Relaxed structures from a DFT study of the fcc Ir(111) / 4 atomic planes of CsCl-type RuAl(110) / fcc Ir(111) junction

They can include metastable forms and reference structures, such as a clean host or a free molecule. Learned potentials proposed many of the starting structures, and made any amorphous part.

The stack (Al32Ir150Ru32), relaxed in r2SCAN under constraints:
214
Lattice="7.2312 0 0 2.5246 13.4921 0 0 0 42" pbc="T T F"
Ir 4.125 0.612 6.5
Ir 6.704 1.512 6.5
Ir 2.051 2.411 6.5
Ir 4.63 3.311 6.5
Ir 7.209 4.21 6.5
Ir 2.556 5.11 6.5
Ir 5.135 6.009 6.5
Ir 7.714 6.909 6.5
Ir 3.061 7.808 6.5
Ir 5.64 8.708 6.5
Ir 8.219 9.607 6.5
Ir 3.566 10.507 6.5
Ir 6.145 11.406 6.5
Ir 8.723 12.306 6.5
Ir 4.071 13.205 6.5
Ir 5.677 0.31 8.711
Ir 1.024 1.21 8.711
Ir 3.603 2.109 8.711
Ir 6.182 3.008 8.711
Ir 1.529 3.908 8.711
Ir 4.108 4.807 8.711
Ir 6.687 5.707 8.711
Ir 2.034 6.606 8.711
Ir 4.613 7.506 8.711
Ir 7.192 8.405 8.711
Ir 2.539 9.305 8.711
Ir 5.118 10.204 8.711
Ir 7.696 11.104 8.711
Ir 3.044 12.003 8.711
Ir 5.623 12.903 8.711
Ir 0.003 0.011 10.904
Ir 2.59 0.912 10.909
Ir 5.152 1.809 10.913
Ir 0.508 2.707 10.91
Ir 3.07 3.604 10.914
Ir 5.656 4.499 10.905
Ir 8.222 5.4 10.909
Ir 3.578 6.29 10.892
Ir 6.15 7.199 10.896
Ir 8.738 8.091 10.891
Ir 4.08 9.001 10.888
Ir 6.676 9.897 10.892
Ir 9.249 10.803 10.898
Ir 4.607 11.702 10.894
Ir 7.189 12.605 10.905
Ir 4.144 0.6 13.141
Ir 6.715 1.506 13.124
Ir 4.619 3.298 13.132
Ir 7.195 4.191 13.148
Ir 2.53 5.093 13.128
Ir 5.108 5.982 13.126
Ir 7.688 6.896 13.104
Ir 3.037 7.773 13.105
Ir 5.634 8.694 13.068
Ir 8.221 9.58 13.114
Ir 3.581 10.502 13.074
Ir 6.178 11.397 13.109
Ir 8.744 12.303 13.113
Ir 4.102 13.205 13.108
Ir 2.057 2.392 13.152
Ir 5.12 10.223 15.243
Ir 1.103 1.184 15.333
Ir 6.187 3.03 15.319
Ir 4.054 4.865 15.342
Ir 6.641 5.738 15.347
Ir 4.572 7.541 15.257
Ir 7.117 8.45 15.334
Ir 2.565 9.323 15.255
Ir 3.103 11.995 15.281
Ir 5.752 0.312 15.392
Ir 1.509 3.919 15.431
Ir 1.953 6.674 15.361
Ir 7.797 11.092 15.353
Ir 5.727 12.874 15.364
Ir 3.642 2.122 15.451
Ru 2.436 0.518 17.549
Ru 7.32 2.165 17.526
Ru 4.966 3.796 17.536
Ru 2.615 5.454 17.549
Al 5.035 6.325 17.538
Ru 7.499 7.131 17.538
Ru 5.058 8.854 17.499
Ru 2.469 10.637 17.511
Al 4.878 1.321 17.628
Al 2.526 2.986 17.642
Al 7.4 4.647 17.598
Al 2.628 8.049 17.561
Al 7.387 9.735 17.611
Al 4.921 11.427 17.559
Ru 7.298 12.339 17.55
Al 2.533 13.142 17.568
Ru 3.778 7.198 19.637
Ru 3.788 12.276 19.65
Ru 6.105 0.471 19.686
Ru 3.713 2.154 19.727
Ru 1.324 3.822 19.717
Ru 6.169 5.507 19.665
Al 6.199 8.045 19.702
Ru 8.606 8.883 19.656
Al 3.782 9.738 19.655
Ru 6.19 10.594 19.657
Al 8.594 11.43 19.724
Al 1.296 1.304 19.779
Al 6.138 2.988 19.776
Al 3.745 4.675 19.77
Al 1.364 6.35 19.756
Al 6.201 13.124 19.771
Al 4.939 1.298 21.826
Al 7.334 4.682 21.82
Al 4.939 6.376 21.766
Al 2.556 8.05 21.757
Ru 4.975 8.901 21.81
Al 7.395 9.736 21.759
Ru 2.587 10.568 21.816
Al 5.005 11.42 21.764
Al 2.626 13.094 21.779
Ru 2.516 0.451 21.9
Ru 7.345 2.134 21.882
Al 2.521 2.99 21.881
Ru 4.929 3.845 21.875
Ru 2.526 5.529 21.885
Ru 7.365 7.219 21.854
Ru 7.428 12.254 21.867
Al 6.137 2.989 23.925
Al 6.135 8.072 23.917
Al 3.785 9.735 23.893
Al 8.659 11.398 23.926
Ru 6.23 0.385 23.995
Al 1.373 1.297 23.986
Ru 3.816 2.096 24.033
Ru 1.223 3.881 24.03
Al 3.665 4.675 23.969
Ru 6.028 5.594 23.988
Al 1.264 6.396 23.974
Ru 3.688 7.267 23.982
Ru 8.576 8.922 24.004
Ru 6.224 10.553 24.007
Ru 3.869 12.203 23.989
Al 6.291 13.07 23.993
Ir 4.851 8.838 26.09
Ir 2.716 10.636 26.094
Ir 5.783 1.682 26.19
Ir 6.462 4.323 26.193
Ir 4.4 6.101 26.168
Ir 6.947 7.024 26.167
Ir 2.307 7.899 26.194
Ir 7.401 9.733 26.217
Ir 5.258 11.579 26.201
Ir 7.839 12.449 26.168
Ir 3.154 13.393 26.178
Ir 3.239 0.77 26.264
Ir 1.225 2.555 26.289
Ir 3.78 3.453 26.287
Ir 1.768 5.226 26.272
Ir 6.358 0.12 28.424
Ir 1.707 0.999 28.429
Ir 6.888 2.803 28.423
Ir 4.849 4.621 28.424
Ir 7.417 5.528 28.429
Ir 2.778 6.431 28.429
Ir 5.343 7.321 28.399
Ir 7.916 8.225 28.414
Ir 3.258 9.111 28.384
Ir 5.82 10.018 28.404
Ir 8.396 10.908 28.385
Ir 3.729 11.812 28.406
Ir 6.307 12.703 28.403
Ir 4.303 1.92 28.463
Ir 2.252 3.726 28.466
Ir 4.823 0.424 30.636
Ir 7.41 1.316 30.644
Ir 2.752 2.226 30.647
Ir 5.347 3.121 30.643
Ir 7.919 4.028 30.639
Ir 3.28 4.926 30.642
Ir 5.86 5.831 30.631
Ir 8.433 6.728 30.633
Ir 3.789 7.63 30.627
Ir 6.351 8.527 30.623
Ir 8.938 9.426 30.624
Ir 4.269 10.323 30.62
Ir 6.855 11.219 30.628
Ir 9.42 12.118 30.624
Ir 4.776 13.008 30.64
Ir 3.286 0.731 32.824
Ir 5.865 1.631 32.824
Ir 1.212 2.53 32.824
Ir 3.791 3.43 32.824
Ir 6.37 4.329 32.824
Ir 1.717 5.229 32.824
Ir 4.296 6.128 32.824
Ir 6.874 7.028 32.824
Ir 2.222 7.927 32.824
Ir 4.801 8.827 32.824
Ir 7.379 9.726 32.824
Ir 2.727 10.626 32.824
Ir 5.306 11.525 32.824
Ir 7.884 12.425 32.824
Ir 3.232 13.324 32.824
Ir 6.387 0.134 35.034
Ir 1.734 1.034 35.034
Ir 4.313 1.933 35.034
Ir 6.892 2.833 35.034
Ir 2.239 3.732 35.034
Ir 4.818 4.632 35.034
Ir 7.396 5.531 35.034
Ir 2.744 6.431 35.034
Ir 5.323 7.33 35.034
Ir 7.901 8.23 35.034
Ir 3.249 9.129 35.034
Ir 5.828 10.029 35.034
Ir 8.406 10.928 35.034
Ir 3.754 11.828 35.034
Ir 6.333 12.727 35.034

The stack (Al32Ir149Ru32), relaxed in r2SCAN under constraints:
213
Lattice="7.2312 0 0 2.5246 13.4921 0 0 0 42" pbc="T T F"
Ir 4.125 0.612 6.5
Ir 6.704 1.512 6.5
Ir 2.051 2.411 6.5
Ir 4.63 3.311 6.5
Ir 7.209 4.21 6.5
Ir 2.556 5.11 6.5
Ir 5.135 6.009 6.5
Ir 7.714 6.909 6.5
Ir 3.061 7.808 6.5
Ir 5.64 8.708 6.5
Ir 8.219 9.607 6.5
Ir 3.566 10.507 6.5
Ir 6.145 11.406 6.5
Ir 8.723 12.306 6.5
Ir 4.071 13.205 6.5
Ir 5.677 0.31 8.711
Ir 1.024 1.21 8.711
Ir 3.603 2.109 8.711
Ir 6.182 3.008 8.711
Ir 1.529 3.908 8.711
Ir 4.108 4.807 8.711
Ir 6.687 5.707 8.711
Ir 2.034 6.606 8.711
Ir 4.613 7.506 8.711
Ir 7.192 8.405 8.711
Ir 2.539 9.305 8.711
Ir 5.118 10.204 8.711
Ir 7.696 11.104 8.711
Ir 3.044 12.003 8.711
Ir 5.623 12.903 8.711
Ir 0.011 0.011 10.905
Ir 2.582 0.909 10.903
Ir 5.17 1.811 10.908
Ir 7.732 2.708 10.911
Ir 3.087 3.607 10.91
Ir 5.649 4.504 10.913
Ir 8.236 5.4 10.905
Ir 3.57 6.301 10.909
Ir 6.157 7.191 10.893
Ir 8.729 8.099 10.898
Ir 4.085 8.99 10.891
Ir 6.659 9.9 10.889
Ir 2.022 10.795 10.893
Ir 4.595 11.702 10.898
Ir 7.186 12.6 10.895
Ir 4.157 0.609 13.107
Ir 6.723 1.499 13.137
Ir 2.063 2.404 13.12
Ir 4.637 3.291 13.147
Ir 7.199 4.198 13.128
Ir 2.543 5.091 13.145
Ir 5.109 5.995 13.124
Ir 7.687 6.886 13.129
Ir 3.033 7.796 13.107
Ir 5.614 8.675 13.108
Ir 8.21 9.594 13.073
Ir 3.564 10.478 13.116
Ir 6.158 11.399 13.074
Ir 8.754 12.293 13.113
Ir 4.091 13.199 13.112
Ir 3.687 2.08 15.329
Ir 1.545 3.922 15.309
Ir 6.636 5.764 15.329
Ir 7.147 8.444 15.273
Ir 2.459 9.357 15.349
Ir 5.134 10.226 15.254
Ir 7.69 11.124 15.254
Ir 3.14 11.992 15.35
Ir 5.678 12.896 15.28
Ir 5.783 0.278 15.363
Ir 1.101 1.206 15.383
Ir 6.228 3.017 15.44
Ir 4.095 4.823 15.427
Ir 1.989 6.638 15.36
Ir 4.533 7.578 15.356
Ru 5.039 1.424 17.547
Ru 2.695 3.078 17.517
Ru 7.583 4.718 17.519
Ru 5.237 6.377 17.541
Al 7.657 7.243 17.54
Ru 2.891 8.054 17.546
Ru 7.703 9.762 17.512
Ru 5.1 11.539 17.518
Al 2.619 0.554 17.572
Al 7.489 2.232 17.606
Al 5.137 3.901 17.613
Al 2.787 5.567 17.584
Al 5.26 8.964 17.567
Al 2.784 10.654 17.641
Al 7.545 12.329 17.585
Ru 2.675 13.246 17.553
Ru 6.416 8.117 19.646
Ru 1.472 1.375 19.675
Ru 6.32 3.062 19.683
Al 1.519 3.901 19.743
Ru 3.944 4.742 19.676
Al 6.38 5.588 19.74
Ru 1.57 6.427 19.654
Al 8.842 8.961 19.735
Ru 4.007 9.801 19.687
Al 6.42 10.642 19.688
Ru 8.805 11.502 19.709
Al 3.969 12.34 19.739
Ru 6.397 13.177 19.669
Al 6.271 0.537 19.769
Al 3.886 2.218 19.755
Al 3.999 7.274 19.756
Al 2.654 0.532 21.781
Al 7.5 2.223 21.772
Ru 2.705 3.068 21.848
Al 5.125 3.908 21.777
Ru 7.558 4.751 21.832
Al 2.76 5.592 21.766
Ru 5.179 6.431 21.844
Al 7.613 7.269 21.756
Al 5.234 8.951 21.778
Al 2.802 10.649 21.846
Ru 5.215 11.482 21.841
Ru 5.085 1.379 21.871
Ru 2.785 8.122 21.892
Ru 7.64 9.795 21.886
Al 7.607 12.329 21.864
Ru 2.775 13.176 21.889
Al 3.858 2.254 23.94
Al 1.508 3.926 23.903
Al 6.39 5.602 23.902
Al 4.04 7.26 23.948
Al 6.456 10.668 23.935
Al 3.985 12.333 23.919
Al 6.222 0.567 23.958
Ru 1.397 1.446 23.97
Ru 6.295 3.12 23.986
Ru 3.951 4.762 24.007
Ru 1.603 6.407 23.976
Ru 6.507 8.087 23.982
Ru 4.099 9.755 23.996
Ru 6.304 13.245 23.988
Al 8.9 8.968 24.089
Ru 8.854 11.489 24.158
Ir 2.015 0.221 26.146
Ir 2.467 2.962 26.096
Ir 7.562 4.771 26.064
Ir 5.431 6.574 26.097
Ir 4.548 1.148 26.185
Ir 7.162 2.023 26.168
Ir 5.035 3.835 26.198
Ir 2.863 5.694 26.195
Ir 7.996 7.542 26.161
Ir 3.351 8.405 26.195
Ir 5.892 9.308 26.157
Ir 3.819 11.075 26.203
Ir 6.564 11.938 26.221
Ir 9.084 12.892 26.274
Ir 1.807 8.661 28.349
Ir 0.375 0.558 28.405
Ir 2.935 1.448 28.376
Ir 5.52 2.354 28.397
Ir 0.861 3.248 28.367
Ir 3.422 4.156 28.378
Ir 6.001 5.041 28.356
Ir 1.33 5.948 28.375
Ir 3.905 6.836 28.359
Ir 6.487 7.763 28.361
Ir 4.381 9.552 28.393
Ir 7.016 10.416 28.352
Ir 2.337 11.324 28.389
Ir 4.943 12.221 28.372
Ir 7.538 13.127 28.403
Ir 6.03 0.853 30.599
Ir 1.388 1.766 30.596
Ir 3.951 2.657 30.591
Ir 6.537 3.562 30.588
Ir 1.869 4.457 30.587
Ir 4.456 5.356 30.59
Ir 7.015 6.26 30.58
Ir 2.369 7.154 30.586
Ir 4.937 8.055 30.584
Ir 7.526 8.944 30.598
Ir 2.862 9.854 30.598
Ir 5.457 10.741 30.593
Ir 8.03 11.647 30.594
Ir 3.392 12.546 30.6
Ir 5.97 13.449 30.593
Ir 1.889 0.261 32.781
Ir 4.467 1.16 32.781
Ir 7.046 2.06 32.781
Ir 2.394 2.959 32.781
Ir 4.972 3.859 32.781
Ir 7.551 4.758 32.781
Ir 2.899 5.657 32.781
Ir 5.477 6.557 32.781
Ir 8.056 7.456 32.781
Ir 3.403 8.356 32.781
Ir 5.982 9.255 32.781
Ir 8.561 10.155 32.781
Ir 3.908 11.054 32.781
Ir 6.487 11.954 32.781
Ir 9.066 12.853 32.781
Ir 0.337 0.563 34.991
Ir 2.916 1.463 34.991
Ir 5.494 2.362 34.991
Ir 0.842 3.261 34.991
Ir 3.421 4.161 34.991
Ir 5.999 5.06 34.991
Ir 1.347 5.96 34.991
Ir 3.926 6.859 34.991
Ir 6.504 7.759 34.991
Ir 1.852 8.658 34.991
Ir 4.43 9.558 34.991
Ir 7.009 10.457 34.991
Ir 2.357 11.357 34.991
Ir 4.935 12.256 34.991
Ir 7.514 13.156 34.991

The stack (Al32Ir149Ru32), relaxed in r2SCAN under constraints:
213
Lattice="7.2312 0 0 2.5246 13.4921 0 0 0 42" pbc="T T F"
Ir 4.125 0.612 6.5
Ir 6.704 1.512 6.5
Ir 2.051 2.411 6.5
Ir 4.63 3.311 6.5
Ir 7.209 4.21 6.5
Ir 2.556 5.11 6.5
Ir 5.135 6.009 6.5
Ir 7.714 6.909 6.5
Ir 3.061 7.808 6.5
Ir 5.64 8.708 6.5
Ir 8.219 9.607 6.5
Ir 3.566 10.507 6.5
Ir 6.145 11.406 6.5
Ir 8.723 12.306 6.5
Ir 4.071 13.205 6.5
Ir 5.677 0.31 8.711
Ir 1.024 1.21 8.711
Ir 3.603 2.109 8.711
Ir 6.182 3.008 8.711
Ir 1.529 3.908 8.711
Ir 4.108 4.807 8.711
Ir 6.687 5.707 8.711
Ir 2.034 6.606 8.711
Ir 4.613 7.506 8.711
Ir 7.192 8.405 8.711
Ir 2.539 9.305 8.711
Ir 5.118 10.204 8.711
Ir 7.696 11.104 8.711
Ir 3.044 12.003 8.711
Ir 5.623 12.903 8.711
Ir 0.002 0.011 10.903
Ir 2.59 0.912 10.908
Ir 5.152 1.81 10.912
Ir 0.508 2.708 10.91
Ir 3.069 3.605 10.914
Ir 5.657 4.5 10.905
Ir 8.222 5.401 10.91
Ir 3.578 6.29 10.893
Ir 6.15 7.199 10.896
Ir 8.738 8.091 10.892
Ir 4.08 9 10.889
Ir 6.676 9.896 10.893
Ir 9.249 10.802 10.898
Ir 4.606 11.701 10.894
Ir 7.188 12.605 10.904
Ir 4.143 0.601 13.137
Ir 6.714 1.507 13.121
Ir 4.619 3.3 13.13
Ir 7.195 4.192 13.149
Ir 2.53 5.095 13.128
Ir 5.109 5.983 13.128
Ir 7.688 6.895 13.107
Ir 3.037 7.772 13.107
Ir 5.634 8.693 13.07
Ir 8.221 9.579 13.115
Ir 3.582 10.5 13.074
Ir 6.177 11.397 13.107
Ir 8.744 12.301 13.111
Ir 4.101 13.205 13.106
Ir 2.057 2.393 13.151
Ir 5.121 10.222 15.243
Ir 1.1 1.187 15.331
Ir 6.187 3.028 15.317
Ir 4.052 4.867 15.341
Ir 4.572 7.539 15.264
Ir 7.118 8.449 15.335
Ir 2.566 9.322 15.257
Ir 7.797 11.091 15.349
Ir 3.102 11.993 15.28
Ir 5.749 0.308 15.382
Ir 3.642 2.124 15.446
Ir 1.508 3.924 15.436
Ir 6.637 5.737 15.357
Ir 1.953 6.675 15.364
Ir 5.725 12.875 15.358
Ru 2.442 0.529 17.542
Ru 7.33 2.182 17.524
Ru 4.98 3.813 17.535
Ru 7.501 7.141 17.545
Ru 5.052 8.861 17.506
Ru 2.465 10.64 17.51
Ru 7.299 12.345 17.543
Al 4.889 1.332 17.609
Al 2.535 3 17.636
Al 7.407 4.664 17.61
Ru 2.626 5.467 17.555
Al 5.044 6.336 17.561
Al 2.631 8.053 17.576
Al 7.384 9.739 17.611
Al 4.918 11.434 17.551
Al 2.537 13.151 17.554
Ru 3.781 12.281 19.635
Ru 6.11 0.48 19.665
Ru 3.729 2.166 19.704
Ru 1.336 3.844 19.714
Ru 6.179 5.519 19.699
Ru 3.785 7.202 19.664
Al 6.192 8.053 19.723
Ru 8.602 8.89 19.665
Al 3.778 9.738 19.672
Ru 6.18 10.596 19.651
Al 8.587 11.435 19.71
Al 6.194 13.131 19.742
Al 1.296 1.32 19.759
Al 6.155 3 19.777
Al 3.774 4.679 19.78
Al 1.364 6.367 19.772
Al 7.375 9.755 21.749
Al 4.975 11.433 21.748
Ru 2.502 0.457 21.85
Al 4.941 1.304 21.78
Al 2.559 2.994 21.807
Al 4.965 6.372 21.849
Al 2.547 8.06 21.777
Ru 2.574 10.585 21.819
Ru 7.414 12.269 21.823
Al 2.607 13.11 21.76
Ru 7.358 2.148 21.882
Ru 4.975 3.842 21.903
Al 7.373 4.696 21.871
Ru 2.549 5.532 21.87
Ru 7.352 7.236 21.892
Ru 4.97 8.905 21.866
Al 3.777 4.679 23.94
Al 1.3 6.358 23.935
Al 3.71 9.758 23.927
Al 8.599 11.416 23.888
Al 6.239 13.092 23.9
Ru 6.155 0.403 23.983
Al 1.353 1.272 23.954
Ru 3.81 2.076 23.979
Al 6.223 2.951 23.979
Ru 1.434 3.776 24.005
Ru 3.647 7.266 23.993
Ru 8.47 8.937 23.984
Ru 6.15 10.619 23.963
Ru 3.804 12.262 24.003
Ru 6.15 5.523 24.141
Al 6.074 8.052 24.069
Ir 2.767 0.569 26.106
Ir 2.334 10.455 26.092
Ir 7.432 12.262 26.061
Ir 5.307 1.528 26.169
Ir 0.672 2.397 26.2
Ir 3.209 3.345 26.15
Ir 1.171 5.143 26.209
Ir 3.928 5.975 26.204
Ir 1.87 7.756 26.161
Ir 4.407 8.634 26.197
Ir 6.982 9.518 26.158
Ir 4.906 11.331 26.184
Ir 2.729 13.203 26.195
Ir 5.859 4.168 26.276
Ir 1.232 0.848 28.365
Ir 3.799 1.744 28.386
Ir 6.381 2.625 28.394
Ir 1.731 3.559 28.408
Ir 4.326 4.442 28.383
Ir 6.898 5.369 28.388
Ir 2.256 6.243 28.364
Ir 4.872 7.146 28.396
Ir 7.431 8.02 28.354
Ir 2.782 8.951 28.373
Ir 5.382 9.826 28.376
Ir 7.939 10.735 28.355
Ir 3.276 11.644 28.371
Ir 5.852 12.53 28.353
Ir 8.412 13.435 28.377
Ir 4.343 0.253 30.587
Ir 6.933 1.14 30.602
Ir 2.267 2.052 30.594
Ir 4.852 2.944 30.605
Ir 7.424 3.851 30.603
Ir 2.779 4.751 30.599
Ir 5.359 5.655 30.598
Ir 7.945 6.549 30.594
Ir 3.296 7.455 30.59
Ir 5.879 8.347 30.592
Ir 8.456 9.246 30.579
Ir 3.8 10.149 30.588
Ir 6.388 11.047 30.585
Ir 8.95 11.949 30.587
Ir 4.306 12.844 30.589
Ir 2.803 0.557 32.782
Ir 5.382 1.457 32.782
Ir 0.729 2.356 32.782
Ir 3.308 3.256 32.782
Ir 5.887 4.155 32.782
Ir 1.234 5.055 32.782
Ir 3.813 5.954 32.782
Ir 6.392 6.854 32.782
Ir 1.739 7.753 32.782
Ir 4.318 8.652 32.782
Ir 6.897 9.552 32.782
Ir 2.244 10.451 32.782
Ir 4.823 11.351 32.782
Ir 7.401 12.25 32.782
Ir 2.749 13.15 32.782
Ir 1.251 0.86 34.992
Ir 3.83 1.759 34.992
Ir 6.409 2.659 34.992
Ir 1.756 3.558 34.992
Ir 4.335 4.457 34.992
Ir 6.914 5.357 34.992
Ir 2.261 6.256 34.992
Ir 4.84 7.156 34.992
Ir 7.419 8.055 34.992
Ir 2.766 8.955 34.992
Ir 5.345 9.854 34.992
Ir 7.923 10.754 34.992
Ir 3.271 11.653 34.992
Ir 5.85 12.553 34.992
Ir 8.428 13.452 34.992

One of the parted halves (Al32Ir75Ru32), relaxed in r2SCAN with the first 30 atoms held:
139
Lattice="7.2312 0 0 2.5246 13.4921 0 0 0 42" pbc="T T F"
Ir 4.125 0.612 6.5
Ir 6.704 1.512 6.5
Ir 2.051 2.411 6.5
Ir 4.63 3.311 6.5
Ir 7.209 4.21 6.5
Ir 2.556 5.11 6.5
Ir 5.135 6.009 6.5
Ir 7.714 6.909 6.5
Ir 3.061 7.808 6.5
Ir 5.64 8.708 6.5
Ir 8.219 9.607 6.5
Ir 3.566 10.507 6.5
Ir 6.145 11.406 6.5
Ir 8.723 12.306 6.5
Ir 4.071 13.205 6.5
Ir 5.677 0.31 8.711
Ir 1.024 1.21 8.711
Ir 3.603 2.109 8.711
Ir 6.182 3.008 8.711
Ir 1.529 3.908 8.711
Ir 4.108 4.807 8.711
Ir 6.687 5.707 8.711
Ir 2.034 6.606 8.711
Ir 4.613 7.506 8.711
Ir 7.192 8.405 8.711
Ir 2.539 9.305 8.711
Ir 5.118 10.204 8.711
Ir 7.696 11.104 8.711
Ir 3.044 12.003 8.711
Ir 5.623 12.903 8.711
Ir 0.003 0.01 10.901
Ir 2.591 0.912 10.908
Ir 5.153 1.808 10.91
Ir 0.508 2.708 10.91
Ir 3.07 3.605 10.913
Ir 5.657 4.501 10.906
Ir 8.222 5.401 10.91
Ir 3.578 6.291 10.894
Ir 6.149 7.199 10.899
Ir 8.737 8.091 10.891
Ir 4.079 9 10.889
Ir 6.674 9.895 10.893
Ir 9.246 10.801 10.897
Ir 4.606 11.7 10.894
Ir 7.187 12.604 10.904
Ir 4.144 0.602 13.135
Ir 6.717 1.506 13.118
Ir 2.058 2.393 13.148
Ir 4.621 3.299 13.127
Ir 7.196 4.191 13.147
Ir 2.531 5.094 13.126
Ir 5.108 5.985 13.13
Ir 7.685 6.895 13.109
Ir 3.034 7.774 13.108
Ir 5.629 8.694 13.074
Ir 8.216 9.577 13.115
Ir 3.578 10.5 13.071
Ir 6.175 11.394 13.111
Ir 8.743 12.301 13.107
Ir 4.104 13.204 13.105
Ir 1.107 1.183 15.336
Ir 6.201 3.017 15.314
Ir 4.059 4.86 15.33
Ir 4.565 7.541 15.273
Ir 7.11 8.455 15.346
Ir 2.554 9.328 15.252
Ir 5.109 10.227 15.252
Ir 7.79 11.096 15.344
Ir 3.097 12.002 15.269
Ir 5.751 0.307 15.369
Ir 3.651 2.119 15.437
Ir 1.517 3.92 15.432
Ir 6.639 5.731 15.366
Ir 1.954 6.675 15.357
Ir 5.727 12.876 15.364
Ru 7.369 2.2 17.528
Ru 5.025 3.836 17.526
Ru 2.674 5.489 17.546
Al 5.094 6.353 17.548
Ru 7.553 7.162 17.546
Ru 5.133 8.87 17.509
Ru 2.535 10.653 17.512
Ru 2.478 0.544 17.551
Al 4.928 1.35 17.606
Al 2.58 3.016 17.625
Al 7.458 4.682 17.6
Al 2.695 8.071 17.559
Al 7.451 9.76 17.619
Al 4.976 11.447 17.57
Ru 7.344 12.362 17.55
Al 2.577 13.167 17.56
Ru 6.147 0.497 19.682
Ru 3.766 2.178 19.708
Ru 1.385 3.854 19.707
Ru 6.234 5.536 19.677
Al 1.436 6.379 19.75
Ru 3.845 7.226 19.651
Al 6.265 8.071 19.715
Ru 8.666 8.909 19.67
Al 3.838 9.762 19.663
Ru 6.24 10.616 19.672
Al 8.641 11.453 19.719
Ru 3.831 12.3 19.658
Al 1.332 1.334 19.765
Al 6.191 3.016 19.765
Al 3.817 4.699 19.759
Al 6.239 13.146 19.758
Al 4.963 1.328 21.825
Al 2.575 3.016 21.833
Al 7.417 4.704 21.821
Ru 2.607 5.546 21.844
Al 5.026 6.392 21.8
Ru 7.44 7.232 21.828
Al 2.632 8.071 21.793
Ru 5.036 8.922 21.804
Al 7.453 9.761 21.794
Ru 2.637 10.6 21.807
Al 5.041 11.451 21.797
Ru 7.465 12.29 21.835
Al 2.647 13.132 21.806
Ru 2.541 0.485 21.851
Ru 7.384 2.171 21.856
Ru 4.997 3.861 21.854
Al 1.4 6.393 23.949
Ru 3.82 7.235 23.94
Al 6.234 8.082 23.928
Ru 8.655 8.919 23.935
Al 3.839 9.763 23.922
Ru 6.254 10.605 23.936
Al 8.675 11.443 23.932
Ru 3.856 12.289 23.944
Ru 6.168 0.48 23.956
Al 1.353 1.33 23.967
Ru 3.772 2.169 23.965
Al 6.189 3.016 23.967
Ru 1.374 3.863 23.964
Al 3.794 4.702 23.962
Ru 6.211 5.552 23.952
Al 6.275 13.132 23.956

One of the parted halves (Ir75), relaxed in r2SCAN with the first 30 atoms held:
75
Lattice="7.2312 0 0 2.5246 13.4921 0 0 0 42" pbc="T T F"
Ir 3.286 0.731 32.824
Ir 5.865 1.631 32.824
Ir 1.212 2.53 32.824
Ir 3.791 3.43 32.824
Ir 6.37 4.329 32.824
Ir 1.717 5.229 32.824
Ir 4.296 6.128 32.824
Ir 6.874 7.028 32.824
Ir 2.222 7.927 32.824
Ir 4.801 8.827 32.824
Ir 7.379 9.726 32.824
Ir 2.727 10.626 32.824
Ir 5.306 11.525 32.824
Ir 7.884 12.425 32.824
Ir 3.232 13.324 32.824
Ir 6.387 0.134 35.034
Ir 1.734 1.034 35.034
Ir 4.313 1.933 35.034
Ir 6.892 2.833 35.034
Ir 2.239 3.732 35.034
Ir 4.818 4.632 35.034
Ir 7.396 5.531 35.034
Ir 2.744 6.431 35.034
Ir 5.323 7.33 35.034
Ir 7.901 8.23 35.034
Ir 3.249 9.129 35.034
Ir 5.828 10.029 35.034
Ir 8.406 10.928 35.034
Ir 3.754 11.828 35.034
Ir 6.333 12.727 35.034
Ir 3.289 0.727 26.253
Ir 5.868 1.627 26.254
Ir 1.216 2.524 26.254
Ir 3.794 3.425 26.253
Ir 6.373 4.326 26.254
Ir 1.719 5.224 26.254
Ir 4.298 6.123 26.254
Ir 6.878 7.023 26.254
Ir 2.226 7.921 26.255
Ir 4.804 8.822 26.254
Ir 7.383 9.722 26.254
Ir 2.729 10.62 26.253
Ir 5.309 11.519 26.254
Ir 7.888 12.42 26.254
Ir 3.235 13.318 26.254
Ir 6.387 0.13 28.413
Ir 1.736 1.03 28.413
Ir 4.314 1.929 28.414
Ir 6.893 2.828 28.414
Ir 2.239 3.728 28.413
Ir 4.818 4.627 28.412
Ir 7.397 5.527 28.414
Ir 2.745 6.426 28.414
Ir 5.324 7.326 28.414
Ir 7.902 8.226 28.414
Ir 3.25 9.125 28.413
Ir 5.829 10.024 28.414
Ir 8.407 10.923 28.414
Ir 3.755 11.823 28.413
Ir 6.333 12.723 28.413
Ir 4.836 0.432 30.624
Ir 7.415 1.33 30.623
Ir 2.763 2.23 30.624
Ir 5.341 3.13 30.623
Ir 7.92 4.029 30.624
Ir 3.268 4.928 30.624
Ir 5.846 5.828 30.624
Ir 8.425 6.727 30.624
Ir 3.773 7.627 30.624
Ir 6.352 8.527 30.624
Ir 8.931 9.426 30.624
Ir 4.278 10.326 30.624
Ir 6.856 11.225 30.624
Ir 9.435 12.124 30.624
Ir 4.782 13.024 30.624
